Relaxed structures from a DFT study of Mn substituting for Al at the Σ3 (112)[1-10] symmetric tilt grain boundary in CsCl-type RhAl

They can include metastable forms and reference structures, such as a clean host or a free molecule. Learned potentials proposed many of the starting structures, and made any amorphous part.

A slab (Al95MnRh96, net moment 4.4 μB), relaxed in r2SCAN with the first 24 atoms held:
192
Lattice="8.4246 5.159 0 -8.4246 5.159 0 0 0 41.01" pbc="T T F"
Rh -4.213 4.344 18.525
Rh 0 4.344 18.525
Rh 4.213 4.344 18.525
Rh 0 9.503 18.525
Al 0 1.785 18.557
Al -4.212 6.944 18.557
Al 0 6.944 18.557
Al 4.212 6.944 18.557
Rh -2.107 2.648 19.896
Rh 2.106 2.648 19.896
Al -6.319 5.22 19.896
Al -2.106 5.22 19.896
Al 2.106 5.22 19.896
Al 6.318 5.22 19.896
Rh -2.106 7.807 19.896
Rh 2.106 7.807 19.896
Al 0 1.784 21.236
Al -4.212 6.943 21.236
Al 0 6.943 21.236
Al 4.212 6.943 21.236
Rh -4.213 4.344 21.27
Rh 0 4.344 21.27
Rh 4.213 4.344 21.27
Rh 0 9.503 21.27
Al -4.217 3.419 6.514
Al -0.005 3.419 6.514
Al 4.207 3.419 6.514
Al -0.005 8.578 6.514
Rh -0.005 0.83 6.589
Rh -4.217 5.989 6.589
Rh -0.005 5.989 6.589
Rh 4.207 5.989 6.589
Al -2.112 1.672 7.527
Al 2.1 1.672 7.527
Al -2.112 6.831 7.528
Al 2.1 6.83 7.528
Rh -6.324 4.227 7.653
Rh -2.111 4.227 7.653
Rh 2.101 4.227 7.653
Rh 6.313 4.227 7.653
Rh -0.007 2.565 8.916
Al -4.219 5.151 8.859
Al -0.007 5.151 8.859
Al 4.206 5.151 8.859
Rh -4.219 7.724 8.916
Rh -0.007 7.724 8.916
Rh 4.205 7.724 8.916
Al -0.007 10.31 8.859
Al -2.113 3.437 10.039
Al 2.099 3.437 10.039
Al -2.113 8.596 10.039
Al 2.099 8.596 10.039
Rh -6.325 6.02 10.102
Rh -2.113 6.02 10.102
Rh 2.1 6.02 10.102
Rh 6.312 6.02 10.102
Al -0.006 1.72 11.296
Rh -4.218 4.299 11.305
Rh -0.006 4.298 11.305
Rh 4.206 4.299 11.305
Al -4.218 6.878 11.296
Al -0.006 6.878 11.296
Al 4.207 6.878 11.296
Rh -0.006 9.457 11.305
Rh -2.112 2.598 12.523
Rh 2.101 2.598 12.523
Al -6.323 5.17 12.502
Al -2.111 5.17 12.502
Al 2.101 5.17 12.502
Al 6.313 5.17 12.502
Rh -2.112 7.757 12.523
Rh 2.101 7.757 12.523
Rh -0.004 0.872 13.722
Al -4.216 3.459 13.722
Al -0.004 3.459 13.722
Al 4.208 3.459 13.722
Rh -4.216 6.031 13.722
Rh -0.004 6.031 13.722
Rh 4.208 6.031 13.722
Al -0.004 8.618 13.722
Al -2.109 1.741 14.948
Al 2.103 1.741 14.948
Rh -6.322 4.328 14.946
Rh -2.109 4.328 14.946
Rh 2.103 4.328 14.946
Rh 6.315 4.328 14.946
Al -2.109 6.9 14.948
Al 2.103 6.9 14.948
Rh -4.214 2.605 16.123
Rh -0.002 2.605 16.123
Rh 4.21 2.605 16.123
Rh -0.002 7.764 16.123
Al -0.002 0.032 16.169
Al -4.215 5.191 16.169
Al -0.002 5.191 16.169
Al 4.21 5.191 16.169
Al -2.107 3.475 17.414
Al 2.105 3.475 17.414
Rh -6.32 6.069 17.387
Rh -2.107 6.068 17.387
Rh 2.105 6.068 17.387
Rh 6.317 6.069 17.388
Al -2.107 8.634 17.414
Al 2.105 8.634 17.414
Al -2.107 3.475 22.377
Al 2.105 3.474 22.377
Rh -6.32 6.068 22.406
Rh -2.108 6.068 22.406
Rh 2.105 6.068 22.406
Rh 6.317 6.068 22.406
Al -2.107 8.633 22.377
Al 2.105 8.634 22.377
Al -0.003 0.032 23.624
Al -4.215 5.191 23.625
Al -0.003 5.191 23.624
Al 4.21 5.191 23.624
Rh -4.215 2.606 23.671
Rh -0.002 2.606 23.671
Rh 4.21 2.606 23.671
Rh -0.002 7.765 23.671
Al -2.11 1.739 24.84
Al 2.103 1.739 24.841
Rh 2.103 4.323 24.85
Rh 6.315 4.323 24.85
Al -2.11 6.898 24.841
Al 2.103 6.898 24.84
Rh -6.322 4.324 24.85
Rh -2.11 4.323 24.85
Rh -0.005 0.875 26.069
Al -4.217 3.461 26.074
Al -0.005 3.46 26.073
Al 4.207 3.46 26.075
Rh -4.217 6.035 26.072
Rh -0.005 6.034 26.069
Rh 4.207 6.035 26.069
Al -0.005 8.619 26.073
Rh -2.112 2.591 27.277
Rh 2.1 2.59 27.279
Al -6.325 5.17 27.282
Al -2.112 5.17 27.282
Al 2.101 5.17 27.28
Al 6.311 5.17 27.28
Rh -2.112 7.748 27.279
Rh 2.1 7.75 27.277
Al -0.008 1.724 28.506
Rh -4.22 4.312 28.489
Rh -0.007 4.311 28.486
Rh 4.205 4.314 28.487
Al -4.219 6.886 28.515
Al -0.006 6.883 28.506
Al 4.205 6.885 28.51
Rh -0.008 9.47 28.486
Al -2.114 3.433 29.71
Al 2.1 3.433 29.714
Rh -6.329 6.013 29.702
Rh -2.112 6.013 29.701
Rh 2.099 6.015 29.695
Rh 6.309 6.015 29.695
Al -2.116 8.591 29.714
Al 2.098 8.592 29.71
Rh -0.011 2.573 30.901
Rh -4.221 7.732 30.902
Rh -0.006 7.732 30.901
Rh 4.204 7.742 30.904
Al 4.204 5.144 30.98
Al -4.221 5.16 30.973
Al -0.011 5.156 30.966
Al 8.418 5.156 30.966
Al -2.115 1.707 32.142
Rh -6.328 4.284 32.087
Rh -2.115 4.284 32.087
Rh 2.081 4.283 32.083
Rh 6.326 4.283 32.083
Al 2.097 6.867 32.142
Al 2.113 1.718 32.163
Al -2.13 6.877 32.162
Rh 4.204 5.99 33.339
Rh -0.015 0.783 33.353
Rh -4.219 5.931 33.372
Rh 0 5.943 33.353
Al -4.221 3.4 33.483
Al -0.02 3.394 33.451
Al 0.004 8.553 33.451
Mn 4.204 3.423 33.559
Rh 2.029 2.529 34.441
Rh -2.106 2.551 34.416
Rh -2.046 7.688 34.441
Rh 2.09 7.71 34.416
Al -6.343 5.127 34.496
Al -2.096 5.127 34.495
Al 2.117 5.125 34.485
Al 6.292 5.125 34.483

A slab (Al95MnRh96, net moment 4.6 μB), relaxed in r2SCAN with the first 24 atoms held:
192
Lattice="8.4246 5.159 0 -8.4246 5.159 0 0 0 41.01" pbc="T T F"
Rh -4.213 4.344 18.525
Rh 0 4.344 18.525
Rh 4.213 4.344 18.525
Rh 0 9.503 18.525
Al 0 1.785 18.557
Al -4.212 6.944 18.557
Al 0 6.944 18.557
Al 4.212 6.944 18.557
Rh -2.107 2.648 19.896
Rh 2.106 2.648 19.896
Al -6.319 5.22 19.896
Al -2.106 5.22 19.896
Al 2.106 5.22 19.896
Al 6.318 5.22 19.896
Rh -2.106 7.807 19.896
Rh 2.106 7.807 19.896
Al 0 1.784 21.236
Al -4.212 6.943 21.236
Al 0 6.943 21.236
Al 4.212 6.943 21.236
Rh -4.213 4.344 21.27
Rh 0 4.344 21.27
Rh 4.213 4.344 21.27
Rh 0 9.503 21.27
Mn -4.217 3.368 6.323
Al -0.018 3.423 6.517
Al 4.208 3.402 6.508
Al 0.008 8.582 6.517
Rh -0.017 0.84 6.586
Rh 4.209 5.894 6.594
Rh -4.217 6.049 6.583
Rh 0.009 5.999 6.587
Al -2.132 1.675 7.532
Al 2.091 1.674 7.542
Al -2.1 6.833 7.541
Al 2.123 6.834 7.532
Rh -6.322 4.238 7.657
Rh -2.111 4.238 7.657
Rh 2.09 4.218 7.659
Rh 6.326 4.219 7.659
Al -4.218 5.135 8.832
Rh -0.01 2.56 8.92
Al -0.012 5.145 8.855
Al 4.207 5.141 8.87
Rh -4.217 7.725 8.928
Rh -0.001 7.719 8.92
Rh 4.207 7.721 8.901
Al 0.002 10.304 8.855
Al -2.118 3.433 10.036
Al 2.098 3.433 10.043
Al -2.109 8.592 10.043
Al 2.107 8.593 10.036
Rh -6.321 6.017 10.104
Rh -2.114 6.017 10.104
Rh 2.097 6.014 10.1
Rh 6.317 6.014 10.1
Al -0.004 1.714 11.296
Rh -4.217 4.299 11.305
Rh -0.007 4.294 11.306
Rh 4.207 4.298 11.311
Al -4.217 6.875 11.296
Al -0.006 6.873 11.296
Al 4.207 6.88 11.278
Rh -0.003 9.454 11.306
Rh -2.112 2.593 12.52
Rh 2.101 2.594 12.524
Al -6.322 5.166 12.502
Al -2.111 5.166 12.502
Al 2.101 5.167 12.5
Al 6.315 5.167 12.5
Rh -2.111 7.753 12.524
Rh 2.103 7.753 12.52
Rh -0.004 0.869 13.722
Al -4.216 3.457 13.717
Al -0.005 3.456 13.72
Al 4.209 3.457 13.722
Rh -4.216 6.029 13.724
Rh -0.004 6.028 13.722
Rh 4.209 6.03 13.719
Al -0.003 8.615 13.72
Al -2.109 1.739 14.946
Al 2.103 1.739 14.949
Rh -6.321 4.325 14.946
Rh -2.109 4.325 14.946
Rh 2.103 4.325 14.945
Rh 6.316 4.326 14.945
Al -2.109 6.898 14.948
Al 2.104 6.898 14.946
Rh -4.214 2.604 16.122
Rh -0.002 2.604 16.123
Rh 4.211 2.605 16.124
Rh -0.002 7.763 16.123
Al -0.002 0.031 16.169
Al -4.214 5.19 16.169
Al -0.002 5.189 16.169
Al 4.21 5.19 16.167
Al -2.107 3.474 17.413
Al 2.105 3.475 17.413
Rh -6.319 6.068 17.388
Rh -2.107 6.068 17.388
Rh 2.105 6.068 17.387
Rh 6.317 6.068 17.387
Al -2.107 8.634 17.413
Al 2.105 8.633 17.413
Al -2.107 3.474 22.377
Al 2.105 3.474 22.377
Rh -6.32 6.067 22.407
Rh -2.108 6.067 22.407
Rh 2.105 6.067 22.407
Rh 6.317 6.067 22.407
Al -2.107 8.633 22.377
Al 2.105 8.633 22.377
Al -0.003 0.03 23.625
Al -4.215 5.189 23.625
Al -0.003 5.189 23.625
Al 4.209 5.189 23.625
Rh -4.215 2.604 23.672
Rh -0.003 2.604 23.672
Rh 4.21 2.604 23.672
Rh -0.003 7.763 23.672
Al -2.11 1.737 24.841
Al 2.102 1.737 24.841
Al -2.11 6.896 24.841
Al 2.102 6.896 24.841
Rh -6.323 4.321 24.851
Rh -2.11 4.321 24.851
Rh 2.102 4.321 24.851
Rh 6.314 4.321 24.851
Rh -0.006 0.873 26.071
Al -4.218 3.457 26.075
Al -0.005 3.457 26.075
Al 4.207 3.457 26.075
Rh -4.218 6.032 26.071
Rh -0.006 6.032 26.071
Rh 4.207 6.032 26.071
Al -0.005 8.616 26.075
Rh -2.113 2.587 27.281
Rh 2.099 2.587 27.281
Al -6.325 5.167 27.282
Al -2.113 5.167 27.282
Al 2.099 5.167 27.282
Al 6.311 5.167 27.282
Rh -2.113 7.745 27.281
Rh 2.099 7.745 27.281
Al -0.008 1.721 28.51
Rh -4.221 4.308 28.49
Rh -0.008 4.308 28.49
Rh 4.204 4.308 28.49
Al -4.22 6.88 28.51
Al -0.008 6.88 28.51
Al 4.204 6.88 28.51
Rh -0.008 9.467 28.49
Al -2.115 3.429 29.714
Al 2.097 3.429 29.714
Rh -6.328 6.009 29.703
Rh -2.115 6.009 29.703
Rh 2.097 6.009 29.703
Rh 6.309 6.009 29.703
Al -2.115 8.588 29.714
Al 2.097 8.588 29.714
Rh -0.01 2.571 30.907
Rh -4.222 7.73 30.907
Rh -0.01 7.73 30.907
Rh 4.202 7.73 30.907
Al -4.222 5.148 30.973
Al -0.01 5.148 30.973
Al 4.202 5.148 30.973
Al -0.01 10.307 30.973
Rh -6.329 4.275 32.093
Rh -2.116 4.275 32.093
Rh 2.096 4.275 32.093
Rh 6.308 4.275 32.093
Al -2.116 1.701 32.151
Al 2.096 1.701 32.151
Al -2.116 6.86 32.151
Al 2.096 6.86 32.151
Rh -0.008 0.779 33.358
Rh -4.221 5.938 33.358
Rh -0.008 5.938 33.358
Rh 4.204 5.938 33.358
Al -4.222 3.382 33.482
Al -0.009 3.382 33.482
Al 4.203 3.382 33.482
Al -0.009 8.541 33.482
Rh -2.115 2.541 34.421
Rh 2.098 2.541 34.421
Rh -2.115 7.7 34.421
Rh 2.098 7.7 34.421
Al -6.327 5.13 34.495
Al -2.114 5.13 34.495
Al 2.098 5.13 34.495
Al 6.31 5.13 34.495
